Relaxed surfaces of MnBi (P63/mmc)

Miller indices refer to the conventional cell with roughly a = 4.3 Å, c = 6.0 Å. A slab's termination, or an adsorbate's site, needn't be the most stable one. Unless it was free, the lattice is the bulk crystal's, which may come from another functional.

A (11-22) slab with H added as an adsorbate (10 Bi, 1 H and 10 Mn atoms, net moment 35.3 μB), relaxed in RPBE with the first 11 atoms held:
21
Lattice="7.3149 0 0 0 7.5825 0 0 0 23.228" pbc="T T F"
Bi 3.746 2.542 6.71
Bi 7.067 1.168 6.843
Mn 1.055 3.538 7.614
Mn 4.732 7.497 7.781
Mn 2.216 1.124 8.446
Bi 5.907 4.875 8.548
Bi 2.235 6.017 8.478
Mn 3.456 3.662 9.466
Mn 7.106 7.508 9.51
Bi 4.559 1.145 10.364
Bi 0.901 2.64 10.364
Mn 2.011 7.47 11.184
Mn 5.663 3.643 11.258
Bi 3.207 4.839 12.163
Bi 6.884 5.983 12.199
Mn 6.923 1.087 12.265
Mn 4.39 7.452 12.913
Mn 0.743 3.54 13.199
Bi 2.041 1.114 13.835
Bi 5.387 2.498 13.991
H 0.736 4.581 14.447

A (11-22) slab with H added as an adsorbate (10 Bi, 1 H and 10 Mn atoms, net moment 35.5 μB), relaxed in RPBE with the first 11 atoms held:
21
Lattice="7.3149 0 0 0 7.5825 0 0 0 23.228" pbc="T T F"
Bi 3.746 2.542 6.71
Bi 7.067 1.168 6.843
Mn 1.055 3.538 7.614
Mn 4.732 7.497 7.781
Mn 2.216 1.124 8.446
Bi 5.907 4.875 8.548
Bi 2.235 6.017 8.478
Mn 3.456 3.662 9.466
Mn 7.106 7.508 9.51
Bi 4.559 1.145 10.364
Bi 0.901 2.64 10.364
Mn 5.654 3.688 11.243
Mn 2.01 7.503 11.218
Bi 3.212 4.9 12.18
Mn 6.897 1.146 12.27
Bi 6.856 6.044 12.26
Mn 4.38 7.495 13.001
Mn 0.731 3.577 13.094
Bi 2.044 1.199 13.858
Bi 5.365 2.578 13.985
H 4.419 6.467 14.263

A (11-22) slab with S added as an adsorbate (10 Bi, 10 Mn and 1 S atoms, net moment 35.4 μB), relaxed in RPBE with the first 11 atoms held:
21
Lattice="7.3149 0 0 0 7.5825 0 0 0 23.228" pbc="T T F"
Bi 3.746 2.542 6.71
Bi 7.067 1.168 6.843
Mn 1.055 3.538 7.614
Mn 4.732 7.497 7.781
Mn 2.216 1.124 8.446
Bi 5.907 4.875 8.548
Bi 2.235 6.017 8.478
Mn 3.456 3.662 9.466
Mn 7.106 7.508 9.51
Bi 4.559 1.145 10.364
Bi 0.901 2.64 10.364
Mn 5.682 3.686 11.205
Mn 2.019 7.571 11.23
Bi 6.992 6.073 12.011
Bi 3.217 4.925 12.091
Mn 6.91 1.208 12.607
Mn 4.363 7.409 12.937
Mn 0.829 3.674 13.022
Bi 2.152 1.344 13.816
Bi 5.592 3.322 14.154
S 5.801 0.637 14.556

A (11-22) slab (10 Bi and 10 Mn atoms, net moment 35.9 μB), relaxed in RPBE with the first 11 atoms held:
20
Lattice="7.3149 0 0 0 7.5825 0 0 0 23.228" pbc="T T F"
Bi 3.746 2.542 6.71
Bi 7.067 1.168 6.843
Mn 1.055 3.538 7.614
Mn 4.732 7.497 7.781
Mn 2.216 1.124 8.446
Bi 5.907 4.875 8.548
Bi 2.235 6.017 8.478
Mn 3.456 3.662 9.466
Mn 7.106 7.508 9.51
Bi 4.559 1.145 10.364
Bi 0.901 2.64 10.364
Mn 2.005 7.511 11.209
Mn 5.663 3.668 11.252
Bi 3.215 4.881 12.175
Mn 6.903 1.121 12.281
Bi 6.884 6.014 12.265
Mn 4.387 7.498 12.943
Mn 0.752 3.534 13.103
Bi 2.053 1.166 13.877
Bi 5.375 2.554 14.007
